Relaxed structures from a DFT study of the etch step (*O)2SiF2 + HF(g) + MeOH(g) → (*O)SiF3 + *OH + CH3OH(g) (HF breaking the Si-O back bond, with MeOH as the proton's relay; once the site has reacted with 1 HF) on amorphous SiO2 with 4.1 OH per nm²

They can include metastable forms, forms that only their symmetry keeps from distorting, and reference structures, such as a clean host or a free molecule. Many lattices were held, and may come from another functional. Learned potentials proposed many of the starting structures, and made any amorphous part.

A slab (1 C, 3 F, 17 H, 60 O and 29 Si atoms), relaxed in r2SCAN+rVV10 with the first 34 atoms held:
110
Lattice="12.0481 0 0 -0.1842 12.0409 0 0 0 25" pbc="T T F"
H 6.495 8.504 6
H 1.397 2.37 6.221
H 5.891 4.253 6.189
H 11.44 11.547 6.235
O 0.269 11.591 6.618
O 0.771 2.226 6.933
O 8.161 3.645 7.092
H 10.633 4.226 7.212
Si 6.606 3.958 7.436
Si 6.571 8.685 7.449
Si 0.771 0.764 7.654
O 7.192 10.182 7.744
H 2.94 4.14 7.884
Si 9.444 3.98 8.027
O 5.941 2.668 8.148
O 7.549 7.546 8.092
O 5.076 8.57 8.086
O 2.237 0.405 8.21
O 6.488 5.182 8.481
O 9.145 0.083 8.704
O 11.695 0.874 8.784
O 9.067 5.368 8.81
O 3.884 10.753 8.875
O 9.703 2.679 8.951
Si 7.654 6.183 8.968
Si 7.948 10.878 9.001
Si 3.326 0.06 9.347
Si 10.2 1.178 9.301
Si 4.285 9.267 9.312
O 8.806 9.659 9.647
O 2.968 8.441 9.835
O 6.863 11.426 10.101
O 5.329 9.28 10.562
O 2.308 11.819 10.685
Si 2.936 4.251 9.349
O 2.938 5.85 9.497
Si 5.343 2.519 9.644
O 4.481 1.148 9.658
O 4.314 3.705 10.003
O 1.712 3.52 10.158
O 7.359 6.471 10.527
Si 2.854 7.018 10.579
O 6.591 2.654 10.657
O 10.251 1.036 10.906
Si 9.278 9.536 11.195
O 1.435 6.827 11.335
O 10.825 9.909 11.39
O 4.167 7.018 11.55
Si 1.288 3.225 11.714
Si 7.151 11.551 11.708
O 11.726 3.04 11.799
O 9.006 8.063 11.773
O 9.036 3.137 11.922
Si 4.988 8.388 11.906
Si 10.367 2.189 12.049
Si 7.501 2.565 11.996
Si 7.702 7.121 11.956
O 8.386 10.571 12.069
Si 2.068 0.26 12.164
O 7.731 0.979 12.189
O 2.058 1.887 12.254
O 0.378 11.768 12.354
O 6.429 7.982 12.503
O 1.721 4.537 12.587
Si 11.634 10.408 12.696
Si 1.218 6.073 12.759
O 5.974 11.141 12.753
O 4.016 9.212 12.892
O 8.053 6.032 13.075
O 0.573 9.201 13.103
O 6.676 3.235 13.208
O 11.748 6.111 13.327
O 2.824 11.585 13.281
O 10.399 1.468 13.489
O 2.05 7.031 13.801
H 7.206 3.646 13.926
H 4.84 5.548 13.926
O 10.621 10.853 13.894
H 4.682 3.261 14.021
Si 3.439 10.255 13.988
Si 1.282 8.386 14.325
H 8.023 9.841 14.333
Si 6.141 11.014 14.377
Si 10.711 0.307 14.562
O 4.086 3.727 14.624
Si 8.31 6.126 14.679
O 7.169 9.808 14.787
C 4.618 5.036 14.867
Si 11.341 6.458 14.891
O 2.362 9.447 14.912
O 4.668 10.698 14.947
O 6.881 0.348 15.036
H 2.641 3.576 14.979
O 9.764 6.778 14.966
O 8.195 4.554 15.086
O 0.044 0.712 15.292
F 1.724 3.571 15.322
O 0.112 7.836 15.304
H 7.115 7.933 15.329
H 3.853 5.596 15.404
H 5.518 4.977 15.481
O 7.179 6.972 15.451
O 9.484 0.219 15.619
H 0.396 4.669 15.73
O 11.658 5.227 15.87
H 8.401 4.218 15.963
H 0.279 0.335 16.142
Si 8.03 0.64 16.122
F 7.993 2.182 16.455
F 7.541 11.926 17.463

A slab (1 C, 3 F, 17 H, 60 O and 29 Si atoms), relaxed in r2SCAN+rVV10 with the first 34 atoms held:
110
Lattice="12.0481 0 0 -0.1842 12.0409 0 0 0 25" pbc="T T F"
H 6.495 8.504 6
H 1.397 2.37 6.221
H 5.891 4.253 6.189
H 11.44 11.547 6.235
O 0.269 11.591 6.618
O 0.771 2.226 6.933
O 8.161 3.645 7.092
H 10.633 4.226 7.212
Si 6.606 3.958 7.436
Si 6.571 8.685 7.449
Si 0.771 0.764 7.654
O 7.192 10.182 7.744
H 2.94 4.14 7.884
Si 9.444 3.98 8.027
O 5.941 2.668 8.148
O 7.549 7.546 8.092
O 5.076 8.57 8.086
O 2.237 0.405 8.21
O 6.488 5.182 8.481
O 9.145 0.083 8.704
O 11.695 0.874 8.784
O 9.067 5.368 8.81
O 3.884 10.753 8.875
O 9.703 2.679 8.951
Si 7.654 6.183 8.968
Si 7.948 10.878 9.001
Si 3.326 0.06 9.347
Si 10.2 1.178 9.301
Si 4.285 9.267 9.312
O 8.806 9.659 9.647
O 2.968 8.441 9.835
O 6.863 11.426 10.101
O 5.329 9.28 10.562
O 2.308 11.819 10.685
Si 2.955 4.264 9.349
O 2.972 5.864 9.488
Si 5.349 2.515 9.645
O 4.481 1.148 9.657
O 4.325 3.705 10.001
O 1.725 3.569 10.179
O 7.358 6.47 10.528
O 6.606 2.637 10.645
Si 2.867 7.018 10.582
O 10.263 1.032 10.904
Si 9.267 9.536 11.198
O 1.45 6.794 11.34
O 10.807 9.93 11.404
O 4.168 7.03 11.565
Si 1.291 3.237 11.72
Si 7.147 11.566 11.708
O 11.729 3.056 11.779
O 9.011 8.057 11.771
O 9.052 3.15 11.885
Si 4.991 8.399 11.914
Si 10.373 2.199 12.032
Si 7.518 2.573 11.985
Si 7.7 7.122 11.954
O 8.355 10.55 12.079
Si 2.067 0.27 12.159
O 7.768 0.984 12.179
O 2.054 1.895 12.245
O 0.375 11.785 12.345
O 6.438 7.998 12.502
O 1.693 4.521 12.656
Si 11.62 10.439 12.703
Si 1.218 6.07 12.774
O 5.958 11.189 12.751
O 4.025 9.228 12.904
O 8.046 6.04 13.084
O 0.555 9.218 13.099
O 6.708 3.256 13.183
O 11.73 6.132 13.323
O 2.816 11.593 13.277
O 10.411 1.508 13.485
O 2.026 7.046 13.813
H 7.216 3.668 13.903
O 10.629 10.892 13.913
Si 3.44 10.277 13.992
H 7.93 9.816 14.164
Si 1.286 8.417 14.309
Si 6.125 11.056 14.376
Si 10.727 0.358 14.575
Si 8.284 6.152 14.685
O 7.16 9.841 14.752
Si 11.318 6.511 14.866
O 9.745 6.828 14.936
O 2.357 9.466 14.91
O 4.658 10.73 14.954
O 6.862 0.378 15.053
O 8.251 4.589 15.137
O 0.03 0.774 15.327
O 0.093 7.882 15.304
H 7.06 7.944 15.316
O 7.167 6.993 15.478
O 9.47 0.27 15.601
H 11.557 4.457 15.78
O 11.786 5.379 15.917
H 8.079 4.317 16.042
Si 8.023 0.669 16.125
H 0.231 0.324 16.179
H 9.455 9.651 16.359
F 7.965 2.204 16.488
H 11.556 8.778 16.798
C 9.742 9.324 17.362
O 11.172 9.314 17.514
F 7.555 11.924 17.458
H 9.337 8.328 17.554
H 11.791 10.612 17.57
F 0.162 11.516 17.582
H 9.348 10.025 18.096

A slab (1 C, 3 F, 17 H, 60 O and 29 Si atoms), relaxed in r2SCAN+rVV10 with the first 34 atoms held:
110
Lattice="12.0481 0 0 -0.1842 12.0409 0 0 0 25" pbc="T T F"
H 6.495 8.504 6
H 1.397 2.37 6.221
H 5.891 4.253 6.189
H 11.44 11.547 6.235
O 0.269 11.591 6.618
O 0.771 2.226 6.933
O 8.161 3.645 7.092
H 10.633 4.226 7.212
Si 6.606 3.958 7.436
Si 6.571 8.685 7.449
Si 0.771 0.764 7.654
O 7.192 10.182 7.744
H 2.94 4.14 7.884
Si 9.444 3.98 8.027
O 5.941 2.668 8.148
O 7.549 7.546 8.092
O 5.076 8.57 8.086
O 2.237 0.405 8.21
O 6.488 5.182 8.481
O 9.145 0.083 8.704
O 11.695 0.874 8.784
O 9.067 5.368 8.81
O 3.884 10.753 8.875
O 9.703 2.679 8.951
Si 7.654 6.183 8.968
Si 7.948 10.878 9.001
Si 3.326 0.06 9.347
Si 10.2 1.178 9.301
Si 4.285 9.267 9.312
O 8.806 9.659 9.647
O 2.968 8.441 9.835
O 6.863 11.426 10.101
O 5.329 9.28 10.562
O 2.308 11.819 10.685
Si 2.943 4.267 9.35
O 2.957 5.865 9.49
Si 5.345 2.522 9.649
O 4.481 1.151 9.66
O 4.316 3.709 10
O 1.718 3.564 10.184
O 7.348 6.476 10.521
Si 2.86 7.02 10.588
O 6.576 2.671 10.69
O 10.258 1.021 10.904
Si 9.28 9.53 11.193
O 1.447 6.792 11.348
O 10.831 9.9 11.374
O 4.169 7.026 11.562
Si 1.286 3.237 11.728
Si 7.156 11.548 11.707
O 11.729 3.03 11.796
O 9.008 8.055 11.763
O 9.06 3.133 11.897
Si 7.693 7.126 11.95
Si 4.989 8.398 11.911
Si 10.378 2.173 12.045
Si 7.529 2.565 11.999
O 8.393 10.572 12.067
Si 2.069 0.266 12.16
O 7.742 0.978 12.18
O 2.058 1.895 12.255
O 0.377 11.777 12.339
O 6.437 8.012 12.496
O 1.677 4.523 12.661
Si 11.652 10.401 12.67
O 5.973 11.152 12.748
Si 1.2 6.079 12.789
O 4.011 9.228 12.889
O 8.01 6.026 13.065
O 0.611 9.207 13.064
O 6.805 3.233 13.28
O 11.72 6.157 13.334
O 2.82 11.602 13.284
O 10.407 1.456 13.49
O 2.04 7.036 13.822
H 7.379 3.751 13.89
O 10.648 10.827 13.879
Si 3.44 10.27 13.988
H 4.208 4.397 14.099
Si 1.287 8.407 14.317
H 8.046 9.892 14.412
Si 6.136 11.041 14.375
H 3.144 3.016 14.493
Si 10.7 0.274 14.55
H 5.603 2.771 14.641
Si 8.229 6.215 14.676
O 7.162 9.842 14.8
C 3.892 3.706 14.886
Si 11.252 6.579 14.864
O 9.684 6.93 14.855
O 2.358 9.47 14.912
O 4.666 10.718 14.943
O 6.87 0.384 15.015
O 8.212 4.693 15.234
O 0.01 0.702 15.322
O 0.085 7.902 15.283
H 7.02 8.035 15.262
O 5.017 2.966 15.396
O 7.084 7.076 15.396
O 9.457 0.133 15.575
H 3.467 4.274 15.714
O 11.606 5.4 15.912
H 7.627 4.518 16.014
H 0.264 0.214 16.11
Si 8.036 0.648 16.098
H 10.938 4.726 16.071
F 8.095 2.189 16.375
H 5.778 3.721 16.379
F 6.343 4.267 16.987
F 7.524 11.961 17.447

A slab (3 F, 13 H, 59 O and 29 Si atoms), relaxed in r2SCAN+rVV10 with the first 34 atoms held:
104
Lattice="12.0481 0 0 -0.1842 12.0409 0 0 0 25" pbc="T T F"
H 6.495 8.504 6
H 1.397 2.37 6.221
H 5.891 4.253 6.189
H 11.44 11.547 6.235
O 0.269 11.591 6.618
O 0.771 2.226 6.933
O 8.161 3.645 7.092
H 10.633 4.226 7.212
Si 6.606 3.958 7.436
Si 6.571 8.685 7.449
Si 0.771 0.764 7.654
O 7.192 10.182 7.744
H 2.94 4.14 7.884
Si 9.444 3.98 8.027
O 5.941 2.668 8.148
O 7.549 7.546 8.092
O 5.076 8.57 8.086
O 2.237 0.405 8.21
O 6.488 5.182 8.481
O 9.145 0.083 8.704
O 11.695 0.874 8.784
O 9.067 5.368 8.81
O 3.884 10.753 8.875
O 9.703 2.679 8.951
Si 7.654 6.183 8.968
Si 7.948 10.878 9.001
Si 3.326 0.06 9.347
Si 10.2 1.178 9.301
Si 4.285 9.267 9.312
O 8.806 9.659 9.647
O 2.968 8.441 9.835
O 6.863 11.426 10.101
O 5.329 9.28 10.562
O 2.308 11.819 10.685
Si 2.95 4.263 9.349
O 2.958 5.863 9.481
Si 5.35 2.518 9.648
O 4.479 1.151 9.661
O 4.323 3.709 10
O 1.724 3.562 10.183
O 7.358 6.474 10.529
Si 2.868 7.015 10.579
O 6.596 2.652 10.666
O 10.255 1.027 10.904
Si 9.281 9.543 11.194
O 1.457 6.786 11.347
O 10.836 9.9 11.37
O 4.182 7.015 11.546
Si 1.289 3.231 11.724
Si 7.155 11.546 11.713
O 11.726 3.045 11.784
O 9.012 8.066 11.762
O 9.05 3.132 11.907
Si 4.989 8.392 11.905
Si 10.377 2.185 12.038
Si 7.513 2.568 12.003
Si 7.698 7.143 11.953
O 8.411 10.596 12.053
Si 2.066 0.264 12.157
O 7.719 0.979 12.208
O 2.044 1.886 12.253
O 0.379 11.764 12.341
O 6.435 8.018 12.504
O 1.693 4.51 12.663
Si 11.655 10.389 12.669
Si 1.217 6.062 12.779
O 5.973 11.132 12.758
O 3.98 9.205 12.866
O 0.607 9.18 13.05
O 8.033 6.066 13.094
O 6.743 3.244 13.24
O 11.739 6.123 13.343
O 2.812 11.587 13.279
O 10.428 1.466 13.482
O 2.041 7.016 13.828
H 7.245 3.794 13.872
O 10.679 10.812 13.899
Si 3.417 10.243 13.967
Si 1.281 8.391 14.305
F 4.31 2.163 14.389
Si 6.07 11.172 14.394
Si 10.666 0.265 14.53
Si 8.237 6.273 14.696
O 6.428 0.67 14.941
Si 11.301 6.525 14.881
O 9.735 6.834 14.946
O 2.34 9.454 14.907
O 4.635 10.67 14.933
O 7.24 10.232 14.985
H 8.074 10.707 15.186
O 8.038 4.752 15.251
O 0.094 7.884 15.288
H 7.222 8.211 15.28
O 9.32 0.079 15.445
O 11.967 0.706 15.394
O 7.17 7.249 15.399
H 8.73 0.836 15.528
Si 5.342 1.723 15.477
O 11.591 5.32 15.921
H 0.434 4.979 16.023
H 0.226 0.121 16.09
F 6.087 2.973 16.075
H 7.586 4.614 16.087
F 4.515 1.117 16.668

A slab (3 F, 13 H, 59 O and 29 Si atoms), relaxed in r2SCAN+rVV10 with the first 34 atoms held:
104
Lattice="12.0481 0 0 -0.1842 12.0409 0 0 0 25" pbc="T T F"
H 6.495 8.504 6
H 1.397 2.37 6.221
H 5.891 4.253 6.189
H 11.44 11.547 6.235
O 0.269 11.591 6.618
O 0.771 2.226 6.933
O 8.161 3.645 7.092
H 10.633 4.226 7.212
Si 6.606 3.958 7.436
Si 6.571 8.685 7.449
Si 0.771 0.764 7.654
O 7.192 10.182 7.744
H 2.94 4.14 7.884
Si 9.444 3.98 8.027
O 5.941 2.668 8.148
O 7.549 7.546 8.092
O 5.076 8.57 8.086
O 2.237 0.405 8.21
O 6.488 5.182 8.481
O 9.145 0.083 8.704
O 11.695 0.874 8.784
O 9.067 5.368 8.81
O 3.884 10.753 8.875
O 9.703 2.679 8.951
Si 7.654 6.183 8.968
Si 7.948 10.878 9.001
Si 3.326 0.06 9.347
Si 10.2 1.178 9.301
Si 4.285 9.267 9.312
O 8.806 9.659 9.647
O 2.968 8.441 9.835
O 6.863 11.426 10.101
O 5.329 9.28 10.562
O 2.308 11.819 10.685
Si 2.953 4.261 9.35
O 2.962 5.862 9.484
Si 5.352 2.516 9.648
O 4.479 1.15 9.66
O 4.325 3.706 10.002
O 1.726 3.562 10.187
O 7.359 6.474 10.531
Si 2.869 7.015 10.581
O 6.607 2.646 10.652
O 10.257 1.028 10.905
Si 9.281 9.542 11.194
O 1.458 6.786 11.349
O 10.838 9.892 11.37
O 4.18 7.019 11.551
Si 1.289 3.23 11.726
Si 7.159 11.551 11.712
O 11.728 3.04 11.79
O 9.008 8.067 11.767
O 9.052 3.131 11.914
Si 4.987 8.397 11.906
Si 10.376 2.181 12.044
Si 7.511 2.572 11.999
Si 7.693 7.144 11.955
O 8.417 10.602 12.051
Si 2.067 0.263 12.158
O 7.718 0.983 12.207
O 2.049 1.886 12.259
O 0.382 11.759 12.339
O 6.433 8.024 12.505
O 1.693 4.509 12.668
Si 11.657 10.384 12.666
Si 1.223 6.063 12.782
O 5.977 11.125 12.75
O 3.978 9.213 12.866
O 8.022 6.072 13.104
O 0.609 9.178 13.053
O 6.715 3.267 13.205
O 2.817 11.597 13.285
O 11.746 6.125 13.351
O 10.431 1.461 13.488
H 7.194 3.815 13.849
O 2.049 7.019 13.828
O 10.679 10.811 13.895
Si 3.425 10.252 13.97
Si 1.29 8.394 14.308
Si 6.073 11.18 14.383
Si 10.715 0.265 14.532
Si 8.24 6.298 14.701
O 6.442 0.681 14.873
Si 11.307 6.532 14.886
O 2.344 9.464 14.908
O 4.646 10.671 14.936
O 9.742 6.851 14.956
O 7.253 10.256 14.99
O 8.016 4.778 15.244
H 8.078 10.74 15.2
O 0.012 0.714 15.326
O 0.107 7.884 15.295
H 7.26 8.259 15.27
O 7.191 7.299 15.396
O 9.426 0.078 15.524
F 5.236 2.859 15.751
H 9.055 0.881 15.908
O 11.58 5.322 15.929
H 0.349 0.123 16.004
H 0.415 4.955 16.008
Si 6.181 1.664 16.087
H 8.061 4.577 16.181
F 7.581 2.254 16.546
F 5.586 0.917 17.332

A slab (3 F, 13 H, 59 O and 29 Si atoms), relaxed in r2SCAN+rVV10 with the first 34 atoms held:
104
Lattice="12.0481 0 0 -0.1842 12.0409 0 0 0 25" pbc="T T F"
H 6.495 8.504 6
H 1.397 2.37 6.221
H 5.891 4.253 6.189
H 11.44 11.547 6.235
O 0.269 11.591 6.618
O 0.771 2.226 6.933
O 8.161 3.645 7.092
H 10.633 4.226 7.212
Si 6.606 3.958 7.436
Si 6.571 8.685 7.449
Si 0.771 0.764 7.654
O 7.192 10.182 7.744
H 2.94 4.14 7.884
Si 9.444 3.98 8.027
O 5.941 2.668 8.148
O 7.549 7.546 8.092
O 5.076 8.57 8.086
O 2.237 0.405 8.21
O 6.488 5.182 8.481
O 9.145 0.083 8.704
O 11.695 0.874 8.784
O 9.067 5.368 8.81
O 3.884 10.753 8.875
O 9.703 2.679 8.951
Si 7.654 6.183 8.968
Si 7.948 10.878 9.001
Si 3.326 0.06 9.347
Si 10.2 1.178 9.301
Si 4.285 9.267 9.312
O 8.806 9.659 9.647
O 2.968 8.441 9.835
O 6.863 11.426 10.101
O 5.329 9.28 10.562
O 2.308 11.819 10.685
Si 2.951 4.261 9.35
O 2.952 5.86 9.489
Si 5.351 2.517 9.647
O 4.477 1.152 9.661
O 4.326 3.709 10.001
O 1.728 3.55 10.185
O 7.359 6.475 10.53
O 6.607 2.648 10.649
Si 2.866 7.016 10.585
O 10.255 1.029 10.905
Si 9.283 9.544 11.195
O 1.457 6.787 11.356
O 10.839 9.896 11.379
O 4.179 7.019 11.551
Si 1.289 3.228 11.725
Si 7.161 11.553 11.712
O 11.728 3.038 11.792
O 9.008 8.068 11.767
O 9.048 3.136 11.911
Si 4.987 8.397 11.907
Si 10.37 2.184 12.042
Si 7.507 2.575 11.998
Si 7.694 7.145 11.954
O 8.419 10.606 12.05
Si 2.072 0.258 12.16
O 7.718 0.986 12.204
O 2.045 1.885 12.274
O 0.386 11.761 12.344
O 6.433 8.022 12.506
O 1.693 4.507 12.664
Si 11.655 10.39 12.678
Si 1.221 6.06 12.789
O 5.982 11.126 12.752
O 3.982 9.216 12.866
O 8.022 6.069 13.099
O 0.602 9.181 13.068
O 6.704 3.271 13.197
O 11.738 6.12 13.348
O 2.824 11.597 13.287
O 10.424 1.474 13.491
O 2.043 7.019 13.835
H 7.177 3.809 13.855
O 10.68 10.827 13.902
Si 3.431 10.251 13.976
Si 1.292 8.398 14.317
Si 6.083 11.175 14.385
Si 10.712 0.274 14.543
Si 8.24 6.287 14.695
O 6.46 0.674 14.881
Si 11.322 6.529 14.886
O 9.751 6.813 14.95
O 2.359 9.455 14.912
O 4.655 10.67 14.938
O 7.262 10.244 14.985
O 8.001 4.767 15.241
H 8.085 10.728 15.202
H 0.366 1.521 15.297
O 0.11 7.883 15.308
H 7.272 8.255 15.27
O 0.003 0.637 15.387
O 7.206 7.294 15.4
O 9.418 0.073 15.522
F 5.292 2.842 15.819
O 11.696 5.313 15.899
H 9.087 0.851 15.984
Si 6.227 1.629 16.121
H 7.942 4.592 16.182
F 7.632 2.212 16.577
H 0.324 5.486 16.557
F 5.645 0.863 17.358

A slab (3 F, 13 H, 59 O and 29 Si atoms), relaxed in r2SCAN+rVV10 with the first 34 atoms held:
104
Lattice="12.0481 0 0 -0.1842 12.0409 0 0 0 25" pbc="T T F"
H 6.495 8.504 6
H 1.397 2.37 6.221
H 5.891 4.253 6.189
H 11.44 11.547 6.236
O 0.269 11.59 6.618
O 0.771 2.226 6.933
O 8.161 3.645 7.092
H 10.634 4.226 7.212
Si 6.606 3.958 7.436
Si 6.571 8.685 7.449
Si 0.771 0.764 7.654
O 7.192 10.182 7.744
H 2.94 4.14 7.884
Si 9.444 3.98 8.027
O 5.941 2.668 8.148
O 7.549 7.546 8.092
O 5.076 8.57 8.086
O 2.237 0.405 8.21
O 6.488 5.182 8.481
O 9.145 0.083 8.704
O 11.695 0.874 8.784
O 9.067 5.368 8.81
O 3.884 10.753 8.875
O 9.703 2.679 8.951
Si 7.654 6.183 8.968
Si 7.948 10.878 9
Si 3.326 0.06 9.346
Si 10.2 1.178 9.301
Si 4.285 9.267 9.312
O 8.806 9.659 9.647
O 2.968 8.441 9.835
O 6.863 11.426 10.101
O 5.329 9.28 10.562
O 2.308 11.819 10.685
Si 2.945 4.269 9.351
O 2.967 5.867 9.496
O 4.482 1.15 9.661
Si 5.347 2.52 9.651
O 4.315 3.705 10.001
O 1.713 3.578 10.185
O 7.343 6.472 10.524
Si 2.87 7.022 10.592
O 6.579 2.673 10.691
O 10.27 1.042 10.906
Si 9.271 9.521 11.195
O 1.455 6.798 11.353
O 10.821 9.897 11.382
O 4.173 7.037 11.572
Si 1.284 3.248 11.728
Si 7.15 11.527 11.71
O 11.722 3.063 11.8
O 9.018 8.036 11.751
O 9.044 3.146 11.91
Si 7.689 7.133 11.949
Si 4.992 8.412 11.921
Si 10.373 2.198 12.043
Si 7.526 2.538 12.001
O 7.78 0.957 12.144
O 8.38 10.547 12.066
Si 2.058 0.274 12.152
O 2.042 1.899 12.247
O 0.365 11.782 12.321
O 6.442 8.024 12.504
O 1.694 4.525 12.668
Si 11.648 10.406 12.665
Si 1.22 6.079 12.789
O 5.958 11.176 12.752
O 4.009 9.238 12.896
O 8.004 6.038 13.077
O 0.608 9.211 13.06
O 6.759 3.062 13.324
O 2.798 11.608 13.28
O 11.742 6.138 13.354
O 10.414 1.478 13.49
O 2.043 7.041 13.834
H 7.231 3.654 13.948
O 10.672 10.849 13.896
Si 3.445 10.292 13.986
Si 1.294 8.422 14.311
H 6.582 1.457 14.401
Si 6.101 11.234 14.401
Si 10.764 0.307 14.535
Si 8.241 6.217 14.678
O 6.712 0.654 14.937
Si 11.296 6.555 14.885
O 9.721 6.836 14.93
O 2.358 9.485 14.91
O 4.645 10.775 14.943
O 7.171 10.133 14.954
H 8.088 10.433 14.992
O 8.084 4.669 15.156
O 0.091 0.762 15.264
O 0.093 7.913 15.285
H 7.139 8.107 15.266
O 7.152 7.147 15.407
O 9.541 0.171 15.609
O 11.573 5.358 15.941
H 0.435 0.232 15.988
H 8.287 4.358 16.041
H 0.426 5.117 16.165
F 8.4 2.32 16.653
Si 8.947 0.869 16.917
F 7.647 12.03 17.563
F 10.095 1.031 17.981

A slab (3 F, 13 H, 59 O and 29 Si atoms), relaxed in r2SCAN+rVV10 with the first 34 atoms held:
104
Lattice="12.0481 0 0 -0.1842 12.0409 0 0 0 25" pbc="T T F"
H 6.495 8.504 6
H 1.397 2.37 6.221
H 5.891 4.253 6.189
H 11.44 11.547 6.235
O 0.269 11.591 6.618
O 0.771 2.226 6.933
O 8.161 3.645 7.092
H 10.633 4.226 7.212
Si 6.606 3.958 7.436
Si 6.571 8.685 7.449
Si 0.771 0.764 7.654
O 7.192 10.182 7.744
H 2.94 4.14 7.884
Si 9.444 3.98 8.027
O 5.941 2.668 8.148
O 7.549 7.546 8.092
O 5.076 8.57 8.086
O 2.237 0.405 8.21
O 6.488 5.182 8.481
O 9.145 0.083 8.704
O 11.695 0.874 8.784
O 9.067 5.368 8.81
O 3.884 10.753 8.875
O 9.703 2.679 8.951
Si 7.654 6.183 8.968
Si 7.948 10.878 9.001
Si 3.326 0.06 9.347
Si 10.2 1.178 9.301
Si 4.285 9.267 9.312
O 8.806 9.659 9.647
O 2.968 8.441 9.835
O 6.863 11.426 10.101
O 5.329 9.28 10.562
O 2.308 11.819 10.685
Si 2.947 4.268 9.349
O 2.963 5.866 9.497
Si 5.346 2.52 9.649
O 4.48 1.151 9.66
O 4.318 3.708 9.999
O 1.718 3.567 10.181
O 7.343 6.47 10.526
Si 2.868 7.023 10.592
O 6.579 2.669 10.686
O 10.268 1.046 10.907
Si 9.269 9.523 11.197
O 1.453 6.799 11.353
O 10.817 9.901 11.394
O 4.172 7.035 11.569
Si 1.283 3.245 11.722
Si 7.148 11.529 11.71
O 11.72 3.07 11.792
O 9.017 8.037 11.752
O 9.037 3.155 11.902
Si 7.69 7.131 11.95
Si 4.99 8.411 11.92
Si 10.368 2.209 12.036
Si 7.522 2.538 11.998
O 7.783 0.958 12.145
O 8.374 10.546 12.067
Si 2.056 0.267 12.154
O 2.033 1.895 12.257
O 0.362 11.781 12.319
O 6.44 8.019 12.504
O 1.693 4.523 12.661
Si 11.638 10.415 12.68
O 5.951 11.18 12.747
Si 1.213 6.075 12.786
O 4.007 9.235 12.894
O 8.015 6.038 13.078
O 0.587 9.215 13.086
O 6.747 3.06 13.317
O 11.726 6.131 13.333
O 2.794 11.599 13.28
O 10.409 1.512 13.494
O 2.027 7.038 13.833
H 7.21 3.654 13.945
O 10.658 10.875 13.901
Si 3.44 10.283 13.992
Si 1.286 8.42 14.323
H 6.569 1.455 14.398
Si 6.096 11.231 14.397
Si 10.755 0.329 14.537
Si 8.241 6.203 14.68
O 6.695 0.653 14.935
Si 11.32 6.527 14.877
O 2.366 9.465 14.917
O 7.175 10.135 14.943
O 4.646 10.763 14.942
O 9.739 6.765 14.957
H 8.092 10.438 14.969
O 8.041 4.657 15.153
O 0.11 0.622 15.291
O 0.088 7.894 15.298
H 7.159 8.116 15.261
O 7.171 7.156 15.408
H 0.342 1.527 15.516
O 9.519 0.232 15.596
O 11.743 5.308 15.867
H 8.149 4.352 16.057
H 0.338 5.502 16.552
F 8.274 2.313 16.654
Si 8.886 0.883 16.907
F 7.625 11.984 17.536
F 10.013 1.106 17.981
